Relaxed structures from a DFT study of gaseous SeHMe; name: hydrido(methyl)selenium

They can include metastable forms and fragments. An ion may have rearranged or come apart. Learned potentials proposed many of the starting structures.

The neutral form of SeHMe (1 C, 4 H and 1 Se atoms, singlet), relaxed in ωB97X-D3(BJ):
6
pbc="F F F"
Se 0.256 -0.693 -1.271
H -1.197 -0.724 -1.444
C 0.221 0.228 0.443
H -0.242 1.207 0.341
H -0.3 -0.37 1.187
H 1.261 0.351 0.744

The cation of SeHMe (1 C, 4 H and 1 Se atoms, charge +1, doublet), relaxed in ωB97X-D3(BJ):
6
pbc="F F F"
Se 0.162 -0.671 -1.262
H -1.311 -0.667 -1.348
C 0.278 0.219 0.432
H -0.204 1.195 0.333
H -0.258 -0.388 1.167
H 1.333 0.312 0.678

The anion of SeHMe (1 C, 4 H and 1 Se atoms, charge -1, doublet), relaxed in ωB97X-D3(BJ):
6
pbc="F F F"
Se 0.686 -1.009 -1.847
H -0.669 -0.516 -2.13
C -0.03 0.422 1.074
H -0.128 1.297 0.448
H -0.816 -0.319 1.061
H 0.957 0.124 1.395
